Relaxed surfaces of MgP4 (P21/c)

Miller indices refer to the conventional cell with roughly a = 5.1 Å, b = 5.1 Å, c = 7.5 Å, beta = 98.7°. A slab's termination, or an adsorbate's site, needn't be the most stable one. Unless it was free, the lattice is the bulk crystal's, which may come from another functional.

A (100) slab (6 Mg and 24 P atoms), relaxed in r2SCAN:
30
Lattice="5.1034 0 0 0 7.5599 0 0 0 29.6652" pbc="T T F"
Mg 2.587 3.845 8.146
P 1.009 1.923 8.389
P 1.383 5.982 8.417
P 3.112 7.133 9.138
P 4.715 3.3 9.299
P 1.999 1.195 10.214
P 0.595 5.087 10.262
P 3.59 2.499 10.998
P 4.012 6.288 10.956
Mg 5.095 0.772 12.269
Mg 2.556 4.584 12.292
P 1.044 2.848 13.567
P 1.494 6.633 13.574
P 3.1 0.351 14.308
P 4.545 4.128 14.311
P 1.993 2.017 15.354
P 0.549 5.794 15.357
P 3.596 3.297 16.099
P 4.046 7.072 16.091
Mg 0.004 1.561 17.373
Mg 2.544 5.373 17.396
P 1.039 3.646 18.667
P 1.46 7.417 18.709
P 3.146 1.059 19.403
P 4.55 4.95 19.451
P 2.163 2.845 20.366
P 0.56 6.572 20.527
P 3.934 0.163 21.248
P 3.561 4.222 21.277
Mg 0.035 2.3 21.52

A (100) slab (6 Mg and 24 P atoms), relaxed in r2SCAN with the first 10 atoms held:
30
Lattice="5.1034 0 0 0 7.5599 0 0 0 28.368" pbc="T T F"
P 1.052 2.062 12.275
P 1.5 5.842 12.275
P 4.549 3.342 13.011
P 3.106 7.122 13.011
P 1.997 1.226 14.06
P 0.554 5.006 14.06
P 3.603 2.506 14.796
P 4.052 6.286 14.796
Mg 0 0.788 16.093
Mg 2.552 4.568 16.093
P 1.058 1.257 7.151
P 1.494 5.037 7.151
P 4.58 2.531 7.916
P 3.075 6.311 7.916
P 1.967 0.408 8.935
P 0.584 4.188 8.935
P 3.569 1.707 9.686
P 4.086 5.487 9.686
Mg 2.539 3.778 10.917
Mg 0.013 7.558 10.917
P 1.066 2.851 17.424
P 1.486 6.631 17.424
P 3.122 0.284 18.194
P 4.533 4.064 18.194
P 2.035 1.975 19.191
P 0.517 5.755 19.191
P 3.644 3.221 20.062
P 4.011 7.001 20.062
Mg 0.249 1.457 20.985
Mg 2.303 5.237 20.985

A (111) slab (8 Mg and 32 P atoms), relaxed in r2SCAN with the first 14 atoms held:
40
Lattice="7.2684 0 0 2.7632 8.6926 0 0 0 26.7685" pbc="T T F"
P 6.369 2.525 11.234
P 8.669 5.132 11.253
P 3.09 7.976 11.525
P 6.745 8.012 11.571
P 6.87 2.538 13.362
P 3.257 2.574 13.407
P 4.946 5.418 13.679
P 7.246 8.025 13.698
Mg 0 0 14.028
Mg 1.382 4.346 14.028
P 2.786 0.668 14.357
P 5.086 3.275 14.377
P 6.775 6.119 14.649
P 3.161 6.155 14.694
P 4.328 3.054 7.207
P 3.137 6.334 7.18
P 2.165 0.339 7.387
Mg 6.833 3.55 7.994
P 2.686 4.362 8.021
P 4.977 6.951 8.116
Mg 8.628 8.082 8.117
P 3.976 1.189 8.327
P 0.395 1.166 8.412
P 3.137 4.371 10.183
P 6.797 4.467 10.34
P 0.808 1.197 10.571
P 8.525 7.263 10.609
Mg 3.595 1.861 10.841
Mg 4.91 6.206 10.845
P 3.217 0.754 16.526
P 6.872 0.746 16.668
P 1.448 3.617 16.837
P 3.601 6.13 16.839
Mg 5.027 2.652 16.929
Mg 6.108 6.917 17.003
P 9.034 7.363 17.124
P 1.467 1.486 17.632
P 3.269 4.279 17.897
P 7.167 4.582 18.065
P 7.893 6.478 18.835

A (110) slab (12 Mg and 48 P atoms), relaxed in r2SCAN:
60
Lattice="9.9026 0 0 0.4365 11.0323 0 0 0 25.2024" pbc="T T F"
P 5.424 5.882 7.45
Mg 3.838 7.777 7.837
P 9.566 0.998 7.995
P 7.268 10.383 8.121
P 2.085 4.885 8.182
P 9.449 10.048 8.568
P 6.575 1.43 8.738
P 4.182 4.445 8.69
P 1.639 6.949 8.793
P 8.867 4.244 9.005
P 6.48 7.002 9.113
P 4.238 9.95 9.089
P 1.384 1.549 9.179
Mg 4.068 1.723 9.167
Mg 9.007 6.767 9.364
P 0.958 3.672 9.694
P 6.209 9.135 9.707
P 7.505 1.578 10.718
P 7.598 3.828 10.724
P 2.751 7.178 10.694
P 2.821 9.441 10.723
Mg 5.238 5.453 10.828
Mg 9.862 0.021 10.855
P 4.254 1.892 11.866
P 9.412 7.345 11.924
P 6.22 1.114 12.413
P 1.512 6.623 12.396
P 3.882 3.936 12.51
P 9.07 9.403 12.528
Mg 1.27 3.99 12.601
Mg 6.439 9.507 12.601
P 8.56 4.045 12.693
P 3.808 9.611 12.675
P 1.027 1.358 12.806
P 6.222 6.867 12.79
P 3.03 0.636 13.279
P 8.188 6.089 13.336
Mg 2.58 7.96 14.347
Mg 7.204 2.528 14.374
P 9.692 0.803 14.509
P 4.845 4.153 14.479
P 4.937 6.403 14.484
P 10.058 9.573 14.479
P 1.581 4.309 15.509
P 6.67 9.878 15.495
Mg 3.435 1.214 15.838
Mg 8.374 6.258 16.036
P 1.156 6.432 16.023
P 5.963 0.979 16.089
P 8.641 9.063 16.113
P 3.575 3.737 16.197
P 0.901 1.032 16.409
P 8.26 3.536 16.513
P 5.867 6.551 16.464
P 3.43 8.965 16.634
P 0.455 3.096 17.021
P 5.611 8.63 17.081
P 2.877 6.983 17.207
Mg 8.604 0.204 17.365
P 7.018 2.099 17.753

A (10-2) slab (8 Mg and 32 P atoms), relaxed in r2SCAN:
40
Lattice="5.1034 0 0 0 11.8513 0 0 0 25.7642" pbc="T T F"
P 1.02 4.018 7.062
P 1.532 9.944 7.062
P 1.824 2.044 7.438
P 0.728 7.969 7.438
Mg 0.087 0.014 8.13
Mg 2.464 5.94 8.13
P 4.539 4.061 8.561
P 3.116 9.986 8.561
P 3.595 2.054 8.66
P 4.06 7.98 8.66
P 1.454 5.857 10.477
P 1.098 11.783 10.477
P 0.508 3.891 10.555
P 2.043 9.817 10.555
Mg 2.574 1.921 11.225
Mg 5.081 7.847 11.225
P 3.098 5.858 11.901
P 4.557 11.783 11.901
P 4.043 3.891 12.068
P 3.612 9.817 12.068
P 1.491 1.834 13.696
P 1.06 7.76 13.696
P 2.006 5.793 13.863
P 0.546 11.718 13.863
Mg 0.022 3.804 14.539
Mg 2.529 9.729 14.539
P 3.06 1.834 15.21
P 4.595 7.759 15.21
P 3.649 5.794 15.288
P 4.006 11.719 15.288
P 1.043 3.671 17.105
P 1.509 9.596 17.105
P 1.987 1.664 17.203
P 0.565 7.59 17.203
Mg 2.639 5.711 17.634
Mg 5.016 11.636 17.634
P 4.375 3.681 18.327
P 3.28 9.607 18.327
P 3.572 1.707 18.703
P 4.083 7.632 18.703
